Relaxed structures from a DFT study of the intrinsic stacking fault on (111) in a random zinc-blende CdTe0.667Se0.333 alloy

They can include metastable forms and reference structures, such as a clean host or a free molecule. Learned potentials proposed many of the starting structures, and made any amorphous part.

The alloy (Cd72Se24Te48), relaxed in r2SCAN:
144
Lattice="13.6033 -7.8538 0 0 15.7077 0 2.2672 1.309 22.2262" pbc="T T T"
Cd 8.928 -2.697 0.394
Cd 9.185 5.291 0.377
Cd 4.549 5.429 0.373
Cd 2.387 9.138 0.43
Cd 11.228 9.068 0.367
Cd 6.814 9.172 0.355
Cd 6.799 1.356 0.451
Cd 11.322 1.435 0.504
Cd 13.54 -2.585 0.635
Cd 2.279 1.295 0.568
Cd 13.563 5.118 0.562
Cd 4.634 12.982 0.574
Te 9.078 -2.617 3.221
Se 2.247 1.267 3.235
Te 9.107 5.211 3.216
Se 13.679 5.203 3.237
Te 4.459 5.254 3.193
Te 11.404 9.137 3.188
Te 6.764 9.205 3.195
Se 4.502 13.073 3.245
Se 13.587 -2.615 3.31
Te 6.758 1.285 3.272
Te 11.374 1.324 3.339
Te 2.259 9.221 3.264
Cd 2.279 14.396 4.005
Cd 13.713 -5.189 4.064
Cd 6.698 -1.403 4.143
Cd 4.4 2.581 4.103
Cd 11.489 6.468 4.086
Cd 2.155 6.549 4.179
Cd 6.78 6.542 4.16
Cd 9.104 10.442 4.17
Cd 11.407 -1.364 4.271
Cd 9.045 2.589 4.316
Cd 13.623 2.743 4.314
Cd 4.52 10.584 4.265
Te 2.291 14.338 6.848
Te 13.61 -5.182 6.899
Te 4.554 2.644 6.939
Te 11.358 6.449 6.9
Se 4.466 10.49 6.946
Te 6.845 -1.332 6.967
Se 11.33 -1.239 6.967
Se 9.15 2.55 6.99
Se 13.603 2.567 7.004
Te 6.767 6.543 6.986
Te 2.22 6.629 7.009
Te 9.034 10.522 6.991
Cd 6.904 1.357 7.834
Cd 9.058 5.091 7.81
Cd 13.64 5.1 7.836
Cd 11.337 9.115 7.815
Cd 13.477 -2.524 7.888
Cd 2.273 1.272 7.874
Cd 11.378 1.299 7.871
Cd 6.652 9.246 7.853
Cd 2.269 9.301 7.942
Cd 4.558 12.989 7.875
Cd 9.208 -2.525 7.967
Cd 4.468 5.248 8.029
Se 11.394 1.236 10.582
Te 9.054 5.16 10.633
Se 2.288 9.149 10.646
Te 11.284 9.209 10.638
Se 9.119 -2.538 10.657
Te 13.578 -2.513 10.711
Te 2.301 1.342 10.696
Te 6.851 1.32 10.667
Se 4.487 5.246 10.708
Te 13.628 5.159 10.652
Te 6.686 9.193 10.681
Te 4.56 13.028 10.699
Cd 13.619 2.445 11.47
Cd 6.717 6.484 11.501
Cd 11.33 6.543 11.549
Cd 8.991 10.631 11.507
Cd 13.581 -5.194 11.592
Cd 6.901 -1.359 11.578
Cd 9.261 2.5 11.557
Cd 4.586 2.729 11.648
Cd 2.354 6.627 11.568
Cd 2.285 14.395 11.646
Cd 11.236 -1.232 11.652
Cd 4.368 10.422 11.765
Se 11.33 -1.293 14.337
Te 13.68 2.526 14.301
Se 4.542 2.653 14.327
Te 6.71 6.538 14.326
Se 2.296 6.565 14.261
Te 8.991 10.561 14.338
Te 13.628 -5.147 14.404
Te 6.815 -1.322 14.418
Te 9.109 2.522 14.383
Te 11.335 6.552 14.367
Se 4.47 10.461 14.444
Te 2.313 14.4 14.465
Cd 13.625 -0.174 15.141
Cd 6.748 3.859 15.217
Cd 2.415 4.044 15.154
Cd 4.4 7.908 15.23
Cd 11.296 -3.8 15.271
Cd 4.574 0.165 15.322
Cd 11.406 3.887 15.283
Cd 9.018 7.891 15.253
Cd 9.178 -0.118 15.415
Cd 13.603 7.898 15.357
Cd 2.317 11.723 15.411
Cd 6.64 11.728 15.401
Se 4.597 -0.047 18.004
Te 13.584 0 17.966
Te 6.785 3.842 18.043
Te 2.321 3.888 17.986
Te 11.249 -3.879 18.106
Se 9.013 -0.088 18.088
Te 11.412 3.89 18.099
Te 4.522 7.932 18.057
Te 9.029 7.931 18.081
Se 2.311 11.807 18.093
Se 6.738 11.843 18.085
Te 13.656 7.82 18.177
Cd 6.794 1.156 18.942
Cd 11.196 1.194 18.926
Cd 9.074 5.237 18.915
Cd 4.521 13.116 18.871
Cd 8.907 -2.585 19.049
Cd 13.638 -2.629 18.963
Cd 2.463 1.228 18.965
Cd 4.537 5.269 19.023
Cd 2.218 9.277 18.968
Cd 6.769 9.345 19.044
Cd 13.746 5.151 19.118
Cd 11.354 9.176 19.101
Te 11.342 1.299 21.745
Te 9.095 5.317 21.732
Se 6.852 9.256 21.72
Se 9.018 13.036 21.739
Te 4.566 13.095 21.716
Te 13.576 -2.641 21.775
Te 6.81 1.231 21.781
Te 4.514 5.276 21.842
Se 13.635 5.252 21.803
Te 2.266 9.202 21.796
Se 11.282 9.154 21.772
Te 2.277 16.942 21.792

The alloy (Cd72Se24Te48), relaxed in r2SCAN:
144
Lattice="13.6033 -7.8538 0 0 15.7077 0 -2.2672 1.309 22.226" pbc="T T T"
Cd 6.811 9.179 0.34
Cd 8.922 -2.687 0.423
Cd 6.802 1.356 0.443
Cd 9.193 5.282 0.376
Cd 4.543 5.42 0.386
Cd 2.391 9.139 0.442
Cd 11.228 9.064 0.363
Cd 11.31 1.434 0.501
Cd 13.531 -2.59 0.611
Cd 2.275 1.29 0.587
Cd -0.042 12.981 0.556
Cd 4.631 12.988 0.569
Te 11.423 -6.578 3.183
Te 4.458 5.239 3.205
Te 9.127 5.187 3.217
Te 6.76 9.222 3.177
Se 0.079 13.078 3.229
Se 4.499 13.085 3.242
Te 9.076 -2.604 3.251
Se 2.245 1.257 3.255
Te 6.777 1.284 3.264
Te 11.351 1.317 3.336
Se -0.028 5.225 3.285
Te 2.271 9.227 3.275
Cd 2.283 -1.319 4.045
Cd 4.417 2.552 4.106
Cd 0.114 2.67 4.084
Cd 2.131 6.537 4.147
Cd 6.802 6.55 4.096
Cd 11.489 6.469 4.103
Cd 9.119 10.431 4.138
Cd 6.681 -1.39 4.16
Cd 11.43 -1.363 4.29
Cd 0 10.608 4.253
Cd 4.53 10.61 4.28
Cd 9.039 2.579 4.374
Te 4.574 2.583 6.939
Te 0.007 2.684 6.927
Te 11.367 6.452 6.919
Te 6.801 6.56 6.916
Se -0.051 10.447 6.934
Te 2.288 14.313 6.896
Te 9.066 -5.207 6.954
Te 6.815 -1.322 6.987
Se 11.384 -1.234 6.988
Te 2.164 6.617 6.972
Se 4.48 10.54 6.964
Se 9.129 2.538 7.054
Cd 9.216 -2.526 7.844
Cd 9.06 5.104 7.822
Cd 4.477 5.253 7.822
Cd 6.67 9.249 7.806
Cd 2.227 9.328 7.783
Cd 2.259 1.263 7.885
Cd 11.389 1.306 7.902
Cd 11.352 9.11 7.856
Cd 0.024 12.931 7.878
Cd 6.905 1.333 7.966
Cd -0.121 5.304 8.019
Cd 4.559 13.019 8.003
Se 11.371 1.266 10.617
Te 4.505 5.182 10.644
Te 9.071 5.162 10.644
Te 2.176 9.209 10.625
Te 6.723 9.238 10.63
Te 11.375 -6.511 10.684
Se 4.559 -2.569 10.682
Te 9.092 -2.502 10.679
Se 6.871 1.248 10.654
Te 2.297 1.294 10.705
Se -0.057 5.252 10.697
Te 0.025 13.02 10.7
Cd 9.124 2.451 11.474
Cd 2.167 6.511 11.486
Cd 6.783 6.568 11.542
Cd 9.049 -5.182 11.556
Cd 6.715 -1.261 11.61
Cd 11.436 -1.226 11.613
Cd 4.708 2.514 11.551
Cd 11.344 6.538 11.623
Cd 4.439 10.619 11.571
Cd 2.355 14.326 11.62
Cd 0.04 2.737 11.654
Cd -0.151 10.402 11.733
Se 6.797 -1.304 14.31
Se 11.366 -1.286 14.29
Te 9.157 2.528 14.304
Se 0.003 2.66 14.332
Te 2.166 6.547 14.315
Te 9.091 -5.148 14.377
Te 4.569 2.527 14.381
Te 11.381 6.546 14.448
Te 6.801 6.559 14.362
Se -0.062 10.456 14.422
Te 4.452 10.554 14.384
Te 2.277 14.379 14.449
Cd 9.077 -0.174 15.137
Cd 11.472 -3.815 15.159
Cd 2.21 3.869 15.214
Cd -0.132 7.916 15.245
Cd 6.772 -3.799 15.273
Cd 0.03 0.169 15.32
Cd 6.874 3.889 15.267
Cd 4.479 7.873 15.265
Cd 9.073 7.903 15.348
Cd 4.655 -0.119 15.401
Cd 11.398 3.872 15.405
Cd 2.092 11.719 15.419
Te 11.385 -3.963 17.99
Te 9.052 0.001 17.964
Te 2.254 3.845 18.041
Se 0.064 15.661 18.003
Se 4.482 -0.086 18.078
Te 6.882 3.89 18.087
Se 11.388 3.954 18.087
Te -0.011 7.932 18.069
Te 4.497 7.926 18.09
Se 2.204 11.84 18.1
Te 6.717 11.827 18.107
Te 9.126 7.821 18.168
Cd 2.262 1.157 18.937
Cd 6.663 1.194 18.917
Cd 4.546 5.232 18.92
Cd -0.012 13.119 18.877
Cd 11.535 -6.624 18.96
Cd 9.099 -2.626 18.968
Cd 11.287 1.428 18.972
Cd 0.005 5.264 19.024
Cd 4.377 13.129 19.047
Cd 9.216 5.151 19.107
Cd 6.825 9.173 19.102
Cd 2.236 9.341 19.055
Te 6.804 1.296 21.735
Te 4.561 5.319 21.736
Se 2.315 9.248 21.728
Se 4.484 13.046 21.739
Te 0.029 13.095 21.72
Te 9.023 -2.641 21.779
Te 2.272 1.237 21.779
Te 11.333 1.354 21.802
Se 9.105 5.249 21.794
Te -0.023 5.267 21.844
Se 6.746 9.149 21.774
Te 11.348 9.093 21.785

The alloy (Cd72Se24Te48), relaxed in r2SCAN:
144
Lattice="13.6033 -7.8538 0 0 15.7077 0 0 -2.618 22.2266" pbc="T T T"
Cd 6.814 9.175 0.333
Cd 8.924 -2.703 0.404
Cd 6.79 1.352 0.444
Cd 9.192 5.295 0.37
Cd 4.554 5.42 0.393
Cd 2.395 9.134 0.425
Cd 11.228 9.072 0.39
Cd 11.32 1.419 0.503
Cd 4.627 -2.728 0.587
Cd 13.531 -2.602 0.618
Cd 2.274 1.298 0.573
Cd 13.561 5.126 0.552
Te 11.415 -6.56 3.213
Te 9.085 -2.629 3.232
Se 2.233 1.267 3.241
Te 4.468 5.244 3.213
Te 9.114 5.234 3.208
Te 6.771 9.218 3.173
Se 0.078 13.09 3.224
Se 4.495 -2.634 3.26
Se 13.573 -2.646 3.291
Te 6.743 1.281 3.264
Te 11.368 1.301 3.338
Te 2.283 9.225 3.256
Cd 2.281 -1.299 4.036
Cd 6.705 -1.408 4.134
Cd 4.384 2.562 4.124
Cd 0.118 2.661 4.131
Cd 2.127 6.537 4.12
Cd 11.492 6.479 4.111
Cd 9.102 -5.278 4.19
Cd 6.787 6.57 4.151
Cd 0.021 10.617 4.23
Cd 11.421 -1.391 4.297
Cd 9.034 2.604 4.265
Cd 4.547 10.584 4.286
Te 2.286 -1.346 6.886
Se 9.129 2.582 6.935
Se 13.6 2.612 6.909
Te 11.361 6.459 6.927
Te 2.15 6.619 6.941
Te 9.038 -5.219 7.012
Te 6.863 -1.345 6.955
Se 11.366 -1.284 6.993
Te 4.511 2.602 6.958
Te 0.02 2.663 6.981
Te 6.77 6.588 6.977
Se 4.518 10.487 6.969
Cd 11.381 1.313 7.712
Cd 6.913 1.356 7.783
Cd 9.043 5.107 7.805
Cd 2.25 9.309 7.788
Cd 11.341 -6.594 7.885
Cd 4.559 -2.705 7.87
Cd 4.438 5.271 7.867
Cd 0.038 12.951 7.86
Cd 9.214 -2.557 7.958
Cd 13.504 -2.548 8.029
Cd 2.254 1.257 8.038
Cd 6.682 9.25 7.99
Se 9.148 -2.67 10.648
Te 6.81 1.267 10.613
Te 11.361 1.259 10.559
Te 9.008 5.275 10.628
Te 2.29 9.14 10.636
Te 11.333 -6.459 10.711
Se 13.598 -2.652 10.707
Te 4.576 -2.629 10.692
Se 2.232 1.302 10.713
Te 4.428 5.254 10.693
Se 6.796 9.242 10.674
Te 0.048 13.113 10.681
Cd 6.984 -1.399 11.53
Cd 11.358 -1.42 11.499
Cd 4.461 2.546 11.511
Cd 6.72 6.7 11.517
Cd 8.965 -5.179 11.609
Cd 9.088 2.619 11.563
Cd 0.097 2.672 11.598
Cd 11.32 6.565 11.574
Cd 4.6 10.415 11.642
Cd 0.01 10.46 11.632
Cd 2.318 -1.21 11.664
Cd 2.104 6.525 11.706
Se 9.063 -5.227 14.308
Te 11.413 -1.38 14.321
Se 2.27 -1.275 14.339
Se 0.031 2.635 14.282
Te 4.444 2.606 14.333
Te 6.727 6.631 14.346
Te 6.834 -1.399 14.365
Te 9.076 2.621 14.375
Se 2.205 6.546 14.404
Te 11.362 6.623 14.392
Te 0.042 10.467 14.451
Te 4.54 10.454 14.463
Cd 11.348 -4.095 15.123
Cd 4.478 -0.072 15.228
Cd 0.138 0.111 15.162
Cd 2.138 4 15.215
Cd 9.124 -0.043 15.294
Cd 6.755 3.959 15.25
Cd 9.037 7.983 15.264
Cd 2.29 11.946 15.331
Cd 6.923 -4.039 15.401
Cd 11.342 3.969 15.363
Cd 0.065 7.797 15.416
Cd 4.37 7.784 15.407
Te 11.316 -3.922 17.955
Te 0.053 -0.034 17.992
Te 2.258 4.011 18.046
Se 2.324 11.735 18.012
Se 6.748 -4.01 18.078
Te 4.52 -0.085 18.051
Te 9.143 -0.037 18.108
Te 6.769 4.006 18.08
Se 0.05 7.88 18.096
Se 4.472 7.911 18.091
Te 8.981 7.906 18.098
Te 11.393 3.892 18.18
Cd 4.527 -2.774 18.942
Cd 8.929 -2.737 18.929
Cd 6.807 1.315 18.921
Cd 2.258 9.19 18.876
Cd 11.366 -6.55 18.955
Cd 13.555 -2.506 18.967
Cd 2.273 1.35 19.019
Cd 4.505 5.412 19.046
Cd 6.639 9.203 19.043
Cd 0.194 13.016 18.971
Cd 11.482 1.221 19.119
Cd 9.094 5.255 19.099
Te 9.068 -2.636 21.747
Te 6.832 1.389 21.737
Se 4.588 5.316 21.72
Se 6.744 9.115 21.736
Te 2.297 9.166 21.719
Te 11.296 -6.574 21.767
Te 4.533 -2.702 21.782
Te 2.252 1.348 21.841
Se 11.37 1.315 21.806
Se 9.021 5.231 21.77
Te 0.002 5.267 21.797
Te 0.004 13.023 21.794

The alloy (Cd72Se24Te48), relaxed in r2SCAN:
144
Lattice="13.6033 -7.8538 0 0 15.7077 0 -2.2672 1.309 22.227" pbc="T T T"
Cd 6.821 9.179 0.323
Cd 8.927 -2.691 0.416
Cd 9.199 5.281 0.361
Cd 4.539 5.425 0.393
Cd 11.225 9.065 0.389
Cd 2.275 1.291 0.548
Cd 6.79 1.354 0.473
Cd 11.313 1.435 0.476
Cd 2.399 9.137 0.457
Cd -0.043 12.971 0.537
Cd 13.532 -2.58 0.638
Cd 4.638 12.987 0.567
Te 11.408 -6.567 3.211
Te 9.079 -2.606 3.246
Se 2.234 1.263 3.216
Te 9.138 5.19 3.199
Te 4.452 5.257 3.214
Te 6.775 9.219 3.162
Se 0.073 13.061 3.211
Se 4.504 13.081 3.239
Te 6.743 1.29 3.295
Te 11.358 1.327 3.311
Se -0.035 5.24 3.311
Te 2.288 9.217 3.289
Cd 2.272 -1.311 3.99
Cd 4.372 2.574 4.109
Cd 0.119 2.672 4.074
Cd 6.819 6.549 4.08
Cd 11.498 6.468 4.094
Cd 6.691 -1.398 4.158
Cd 2.128 6.537 4.188
Cd 9.1 10.443 4.175
Cd 0.014 10.591 4.248
Cd 11.41 -1.337 4.289
Cd 9.041 2.578 4.332
Cd 4.557 10.601 4.271
Te 2.27 14.314 6.827
Te 4.508 2.628 6.94
Te 0.013 2.68 6.911
Te 11.391 6.443 6.909
Te 6.813 6.534 6.894
Se -0.009 10.426 6.93
Se 4.519 10.522 6.95
Te 9.048 -5.176 6.991
Te 6.844 -1.337 6.984
Se 11.343 -1.21 6.982
Se 9.136 2.542 7.004
Te 2.179 6.601 7.015
Cd 11.349 -3.743 7.843
Cd 0.035 0.009 7.847
Cd 6.927 3.84 7.783
Cd 11.384 3.775 7.825
Cd 9.128 7.843 7.821
Cd 4.535 7.978 7.764
Cd 2.215 11.643 7.787
Cd 4.516 -0.033 7.865
Cd 9.149 0.014 7.94
Cd 2.269 3.958 8.049
Cd -0.125 7.948 7.958
Cd 6.675 11.736 7.996
Se 9.087 -0.063 10.646
Te 6.789 3.858 10.608
Te 4.497 7.883 10.595
Te 9.087 7.876 10.643
Te 2.246 11.71 10.623
Se 6.798 -3.877 10.673
Te 11.365 -3.824 10.675
Te 0.038 0.047 10.675
Te 4.569 -0.033 10.687
Te 11.368 3.829 10.656
Se 2.234 3.968 10.715
Se -0.064 7.885 10.659
Cd 2.132 6.552 11.445
Cd 8.994 -5.147 11.509
Cd 9.058 2.459 11.532
Cd 6.786 6.52 11.527
Cd 6.913 -1.348 11.605
Cd 11.338 -1.159 11.607
Cd 4.415 2.658 11.562
Cd 11.362 6.504 11.608
Cd 4.636 10.54 11.564
Cd 2.277 14.339 11.642
Cd 0.07 2.697 11.658
Cd 0.025 10.348 11.733
Te 9.088 -5.154 14.34
Se 6.846 -1.323 14.312
Se 11.346 -1.27 14.29
Se -0.004 2.646 14.339
Te 2.163 6.553 14.286
Te 9.136 2.538 14.355
Te 4.507 2.552 14.39
Te 6.784 6.546 14.352
Te 11.391 6.536 14.436
Se -0.021 10.457 14.42
Te 4.498 10.543 14.383
Te 2.263 14.375 14.467
Cd 11.459 -3.812 15.129
Cd 9.084 -0.163 15.191
Cd -0.132 7.915 15.229
Cd 6.801 -3.805 15.303
Cd 4.671 -0.122 15.339
Cd 0.022 0.165 15.348
Cd 2.166 3.895 15.25
Cd 6.832 3.888 15.278
Cd 4.473 7.868 15.272
Cd 9.068 7.891 15.308
Cd 11.418 3.864 15.388
Cd 2.133 11.706 15.418
Te 11.378 -3.962 17.969
Se 4.484 -0.084 18.034
Te 9.048 0.008 18.008
Se 0.056 15.662 18.023
Te 6.725 -3.879 18.127
Te 2.233 3.856 18.067
Te 6.861 3.891 18.096
Se 11.396 3.954 18.075
Te 9.123 7.82 18.134
Te -0.012 7.936 18.055
Te 4.493 7.922 18.096
Se 2.215 11.838 18.099
Cd 2.272 1.154 18.921
Cd 6.643 1.196 18.929
Cd 4.533 5.234 18.941
Cd -0.006 13.112 18.877
Cd 11.518 -6.618 18.957
Cd 9.11 -2.628 18.985
Cd 11.297 1.436 18.977
Cd -0.022 5.277 19.03
Cd 4.379 13.143 19.038
Cd 9.215 5.151 19.077
Cd 6.831 9.166 19.094
Cd 2.234 9.341 19.056
Te 6.791 1.299 21.747
Se 2.319 9.249 21.728
Se 4.49 13.049 21.73
Te 0.037 13.088 21.721
Te 9.035 -2.643 21.795
Te 2.278 1.232 21.767
Te 11.344 1.355 21.806
Se 9.106 5.247 21.765
Te -0.031 5.279 21.848
Te 4.556 5.315 21.755
Se 6.756 9.147 21.766
Te 11.335 9.09 21.782

The alloy (Cd72Se24Te48), relaxed in r2SCAN:
144
Lattice="13.6033 -7.8538 0 0 15.7077 0 0 -2.618 22.2266" pbc="T T T"
Cd 6.818 9.179 0.316
Cd 8.923 -2.693 0.417
Cd 9.196 5.291 0.364
Cd 4.542 5.429 0.386
Cd 11.23 9.077 0.383
Cd 6.786 1.353 0.482
Cd 11.318 1.434 0.489
Cd 2.399 9.136 0.452
Cd 4.64 -2.723 0.57
Cd 13.534 -2.59 0.622
Cd 2.271 1.305 0.552
Cd 13.557 5.121 0.55
Te 11.417 -6.563 3.207
Se 4.503 -2.636 3.242
Te 9.076 -2.607 3.245
Se 2.232 1.267 3.22
Te 9.136 5.204 3.203
Te 4.466 5.25 3.206
Te 6.772 9.216 3.155
Se 0.068 13.062 3.223
Se 13.574 -2.623 3.297
Te 6.735 1.28 3.303
Te 11.365 1.323 3.321
Te 2.288 9.216 3.284
Cd 2.273 -1.31 3.981
Cd 4.368 2.574 4.124
Cd 0.122 2.674 4.095
Cd 11.496 6.478 4.108
Cd 6.816 6.556 4.098
Cd 9.101 -5.27 4.154
Cd 6.686 -1.409 4.171
Cd 2.138 6.53 4.159
Cd 11.418 -1.349 4.281
Cd 9.037 2.584 4.302
Cd 0.021 10.591 4.26
Cd 4.557 10.591 4.277
Te 2.265 -1.388 6.818
Te 0.018 2.686 6.935
Te 11.382 6.464 6.925
Te 6.803 6.551 6.913
Se 0.002 10.435 6.941
Te 9.045 -5.184 6.97
Te 6.827 -1.351 6.996
Se 11.353 -1.227 6.973
Te 4.489 2.639 6.955
Se 9.125 2.558 6.971
Te 2.196 6.597 6.983
Se 4.524 10.509 6.957
Cd 6.918 3.849 7.77
Cd 11.372 3.781 7.796
Cd 4.515 7.974 7.809
Cd 2.236 11.657 7.791
Cd 11.331 -3.763 7.852
Cd 0.042 0.01 7.864
Cd 4.5 -0.027 7.87
Cd 9.151 0.025 7.864
Cd 13.503 0.08 7.917
Cd 9.116 7.857 7.856
Cd 6.685 -4 8.003
Cd 2.259 3.99 8.085
Se 9.101 -0.044 10.563
Se 13.594 -0.017 10.615
Te 11.353 3.817 10.623
Te 6.787 3.873 10.595
Te 4.46 7.877 10.649
Te 2.301 11.729 10.626
Se 6.819 -3.928 10.681
Te 11.321 -3.855 10.685
Te 0.05 0.043 10.693
Te 4.56 -0.025 10.69
Te 9.056 7.896 10.68
Se 2.214 4.023 10.756
Cd 6.946 -1.366 11.477
Cd 11.349 -1.147 11.495
Cd 9.041 2.447 11.516
Cd 4.402 2.684 11.521
Cd 0.057 2.712 11.647
Cd 6.759 6.52 11.555
Cd 11.344 6.496 11.557
Cd 0.047 10.319 11.584
Cd 4.658 10.528 11.63
Cd 8.988 -5.155 11.667
Cd 2.284 -1.369 11.696
Cd 2.137 6.57 11.652
Te 6.837 -1.395 14.327
Te 11.413 -1.329 14.323
Se 0.014 2.637 14.323
Te 4.428 2.627 14.344
Te 9.05 2.597 14.339
Se 9.076 -5.229 14.355
Se 2.26 -1.31 14.368
Se 2.204 6.562 14.364
Te 6.73 6.591 14.38
Te 11.365 6.596 14.378
Te 0.066 10.453 14.413
Te 4.556 10.475 14.455
Cd 11.346 -4.048 15.128
Cd 4.478 -0.073 15.188
Cd 0.128 0.096 15.165
Cd 2.125 4.027 15.211
Cd 9.108 -0.04 15.317
Cd 6.754 3.929 15.294
Cd 11.34 3.925 15.31
Cd 9.045 7.96 15.261
Cd 6.93 -4.021 15.406
Cd 0.077 7.808 15.426
Cd 4.369 7.792 15.376
Cd 2.294 11.921 15.363
Te 11.314 -3.905 17.964
Te 4.515 -0.083 18.023
Te 0.045 -0.035 17.996
Te 2.255 4.022 18.042
Se 2.323 11.726 18.033
Se 6.747 -4.003 18.08
Te 9.13 -0.038 18.123
Te 11.393 3.882 18.136
Te 6.771 3.991 18.113
Se 0.061 7.879 18.1
Se 4.476 7.915 18.069
Te 8.989 7.899 18.098
Cd 4.527 -2.763 18.939
Cd 8.925 -2.736 18.945
Cd 6.791 1.299 18.947
Cd 2.269 9.18 18.89
Cd 11.363 -6.537 18.957
Cd 13.558 -2.503 18.98
Cd 2.272 1.354 19
Cd 4.503 5.422 19.04
Cd 6.644 9.202 19.027
Cd 0.18 13.009 18.963
Cd 11.484 1.223 19.099
Cd 9.108 5.246 19.094
Se 4.584 5.325 21.716
Se 6.755 9.12 21.722
Te 2.302 9.164 21.731
Te 11.296 -6.563 21.773
Te 4.538 -2.692 21.78
Te 9.061 -2.626 21.761
Se 11.371 1.322 21.783
Te 2.245 1.356 21.825
Te 6.824 1.386 21.76
Se 9.028 5.229 21.765
Te 0.006 5.279 21.807
Te 0.001 13.018 21.787

The alloy (Cd72Se24Te48), relaxed in r2SCAN:
144
Lattice="13.6033 -7.8538 0 0 15.7077 0 2.2672 1.309 22.2261" pbc="T T T"
Cd 6.815 9.168 0.321
Cd 8.924 -2.689 0.424
Cd 9.188 5.284 0.359
Cd 4.541 5.429 0.387
Cd 11.231 9.068 0.39
Cd 6.786 1.353 0.474
Cd 11.314 1.439 0.481
Cd 13.557 5.116 0.546
Cd 2.396 9.135 0.454
Cd 13.534 -2.584 0.63
Cd 2.267 1.299 0.55
Cd 4.639 12.983 0.57
Se 2.232 1.267 3.218
Te 9.127 5.198 3.199
Se 13.679 5.204 3.218
Te 4.458 5.257 3.208
Te 11.417 9.147 3.212
Te 6.779 9.206 3.16
Se 4.51 13.075 3.242
Te 9.077 -2.602 3.251
Se 13.579 -2.611 3.305
Te 6.74 1.282 3.295
Te 11.362 1.339 3.315
Te 2.286 9.217 3.287
Cd 2.279 14.397 3.981
Cd 13.728 -5.172 4.09
Cd 4.373 2.576 4.104
Cd 6.81 6.546 4.112
Cd 11.495 6.47 4.079
Cd 6.689 -1.403 4.178
Cd 2.139 6.538 4.189
Cd 9.099 10.442 4.163
Cd 11.418 -1.333 4.267
Cd 9.032 2.583 4.319
Cd 13.624 2.736 4.272
Cd 4.563 10.59 4.261
Te 2.282 14.316 6.816
Te 13.627 -5.154 6.927
Te 4.506 2.64 6.936
Te 11.378 6.444 6.892
Te 6.79 6.533 6.928
Se 4.528 10.505 6.939
Te 6.832 -1.342 7.005
Se 11.347 -1.206 6.957
Se 9.118 2.547 6.989
Se 13.605 2.567 6.956
Te 2.199 6.605 7.018
Te 9.032 10.533 6.979
Cd 11.329 -3.737 7.816
Cd 6.918 3.834 7.814
Cd 11.368 3.771 7.798
Cd 9.118 7.847 7.811
Cd 13.637 7.86 7.799
Cd 4.525 7.99 7.838
Cd 2.245 11.645 7.776
Cd 4.508 -0.01 7.876
Cd 9.156 0.016 7.907
Cd 13.488 0.066 7.957
Cd 6.66 11.723 8.012
Cd 2.29 3.977 8.076
Te 11.327 -3.81 10.645
Se 9.11 -0.064 10.612
Te 6.786 3.847 10.644
Te 11.339 3.814 10.624
Te 9.07 7.889 10.631
Te 13.646 7.888 10.623
Te 2.328 11.72 10.61
Te 4.575 0.005 10.698
Se 13.551 -0.044 10.658
Se 2.265 3.992 10.746
Te 4.484 7.917 10.681
Se 6.762 11.806 10.691
Cd 13.655 -5.147 11.535
Cd 6.935 -1.351 11.527
Cd 13.661 2.477 11.53
Cd 6.786 6.518 11.532
Cd 11.357 6.504 11.535
Cd 8.979 10.571 11.516
Cd 11.32 -1.167 11.65
Cd 9.05 2.426 11.564
Cd 2.149 6.551 11.571
Cd 2.283 14.35 11.616
Cd 4.417 2.667 11.659
Cd 4.644 10.551 11.757
Se 11.348 -1.281 14.339
Se 4.497 2.64 14.34
Se 2.252 6.552 14.267
Te 13.63 -5.157 14.359
Te 6.825 -1.325 14.382
Te 9.063 2.514 14.39
Te 13.695 2.539 14.354
Te 6.714 6.539 14.353
Te 11.329 6.535 14.359
Se 4.53 10.495 14.434
Te 8.998 10.539 14.351
Te 2.317 14.389 14.44
Cd 11.309 -3.801 15.241
Cd 13.619 -0.162 15.189
Cd 6.703 3.851 15.22
Cd 2.381 4.04 15.181
Cd 4.381 7.923 15.167
Cd 4.577 0.146 15.313
Cd 11.38 3.871 15.273
Cd 9.027 7.877 15.286
Cd 13.604 7.887 15.325
Cd 9.177 -0.128 15.408
Cd 2.355 11.728 15.41
Cd 6.681 11.746 15.432
Se 4.6 -0.053 17.997
Te 13.583 0.008 18.006
Te 6.769 3.845 18.047
Te 2.311 3.894 18.005
Te 4.515 7.942 18.013
Te 11.255 -3.88 18.083
Se 9.011 -0.087 18.081
Te 11.397 3.889 18.092
Te 13.66 7.821 18.146
Te 9.037 7.927 18.106
Se 2.326 11.809 18.091
Se 6.751 11.85 18.106
Cd 6.792 1.157 18.939
Cd 11.184 1.199 18.935
Cd 9.062 5.229 18.927
Cd 4.528 13.119 18.884
Cd 13.625 -2.63 18.98
Cd 2.464 1.224 18.953
Cd 4.53 5.293 19.014
Cd 2.233 9.284 18.977
Cd 6.758 9.338 19.034
Cd 8.926 -2.579 19.052
Cd 13.745 5.151 19.085
Cd 11.371 9.181 19.097
Te 9.086 5.312 21.745
Se 6.846 9.249 21.711
Se 9.026 13.041 21.739
Te 4.569 13.09 21.726
Te 13.562 -2.641 21.792
Te 6.804 1.232 21.779
Te 11.326 1.301 21.753
Te 4.508 5.283 21.835
Se 13.635 5.251 21.772
Te 2.272 9.208 21.805
Se 11.293 9.153 21.766
Te 2.268 16.94 21.78
